Relaxed structures from a DFT study of gaseous InCl2(OPh); name: dichloro(phenoxo)indium

They can include metastable forms and fragments. An ion may have rearranged or come apart. Learned potentials proposed many of the starting structures.

The neutral form of InCl2(OPh) (6 C, 2 Cl, 5 H, 1 In and 1 O atoms, singlet), relaxed in ωB97X-D3(BJ):
15
pbc="F F F"
In -2.265 -0.93 2.082
Cl -3.398 -2.614 3.126
Cl -2.543 1.246 2.728
C -0.01 -0.758 -1.39
C 0.902 0.072 -2.04
C 1.612 1.045 -1.332
C 1.405 1.177 0.042
C 0.498 0.346 0.703
C -0.217 -0.622 -0.011
O -1.099 -1.475 0.596
H -0.573 -1.521 -1.934
H 1.058 -0.043 -3.117
H 2.323 1.696 -1.847
H 1.956 1.931 0.612
H 0.35 0.452 1.783

The cation of InCl2(OPh) (6 C, 2 Cl, 5 H, 1 In and 1 O atoms, charge +1, doublet), relaxed in ωB97X-D3(BJ):
15
pbc="F F F"
In -1.665 -1.169 2.834
Cl -3.424 -2.544 2.982
Cl -0.319 0.108 4.111
C -0.296 -0.78 -1.339
C 0.507 -0.073 -2.199
C 1.27 1.018 -1.716
C 1.221 1.398 -0.347
C 0.427 0.709 0.533
C -0.359 -0.406 0.059
O -1.129 -1.093 0.821
H -0.904 -1.627 -1.666
H 0.56 -0.346 -3.256
H 1.908 1.578 -2.405
H 1.822 2.243 -0.001
H 0.381 0.982 1.59

The anion of InCl2(OPh) (6 C, 2 Cl, 5 H, 1 In and 1 O atoms, charge -1, doublet), relaxed in ωB97X-D3(BJ):
15
pbc="F F F"
In 0.337 1.827 2.785
Cl 0.225 4.212 3.156
Cl 2.653 1.128 3.048
C -1.021 0.505 -1.099
C -1.094 -0.646 -1.88
C -0.352 -1.788 -1.552
C 0.474 -1.743 -0.424
C 0.561 -0.596 0.365
C -0.19 0.561 0.047
O -0.139 1.68 0.756
H -1.602 1.397 -1.35
H -1.746 -0.655 -2.761
H -0.414 -2.691 -2.166
H 1.074 -2.619 -0.153
H 1.233 -0.569 1.227

The neutral form of InCl(OPh) (6 C, 1 Cl, 5 H, 1 In and 1 O atoms, doublet), relaxed in ωB97X-D3(BJ):
14
pbc="F F F"
In -2.949 -0.907 -1.656
Cl -4.934 -0.041 -2.538
C 0.622 0.974 -0.705
C 1.819 0.77 -0.02
C 1.888 -0.134 1.043
C 0.74 -0.831 1.422
C -0.465 -0.628 0.747
C -0.534 0.274 -0.325
O -1.694 0.518 -0.989
H 0.557 1.677 -1.539
H 2.712 1.324 -0.325
H 2.831 -0.293 1.574
H 0.777 -1.539 2.255
H -1.369 -1.164 1.057

The cation of InCl(OPh) (6 C, 1 Cl, 5 H, 1 In and 1 O atoms, charge +1, singlet), relaxed in ωB97X-D3(BJ):
14
pbc="F F F"
In -2.61 0.735 -0.213
Cl -4.614 1.273 -1.022
C 1.295 1.053 -0.17
C 1.871 -0.183 -0.295
C 1.158 -1.434 -0.094
C -0.131 -1.439 0.313
C -0.805 -0.148 0.554
C -0.108 1.09 0.086
O -0.873 2.082 -0.135
H 1.832 1.979 -0.388
H 2.924 -0.241 -0.589
H 1.699 -2.372 -0.239
H -0.651 -2.372 0.548
H -0.985 -0.024 1.642

The anion of InCl(OPh) (6 C, 1 Cl, 5 H, 1 In and 1 O atoms, charge -1, singlet), relaxed in ωB97X-D3(BJ):
14
pbc="F F F"
In 2.798 0.028 -2.901
Cl 1.566 -2.144 -3.434
C 0.414 1.297 0.73
C -0.653 1.045 1.592
C -1.466 -0.083 1.42
C -1.18 -0.951 0.357
C -0.116 -0.713 -0.511
C 0.716 0.425 -0.349
O 1.732 0.693 -1.143
H 1.049 2.178 0.864
H -0.854 1.741 2.415
H -2.302 -0.28 2.097
H -1.802 -1.839 0.2
H 0.099 -1.397 -1.337
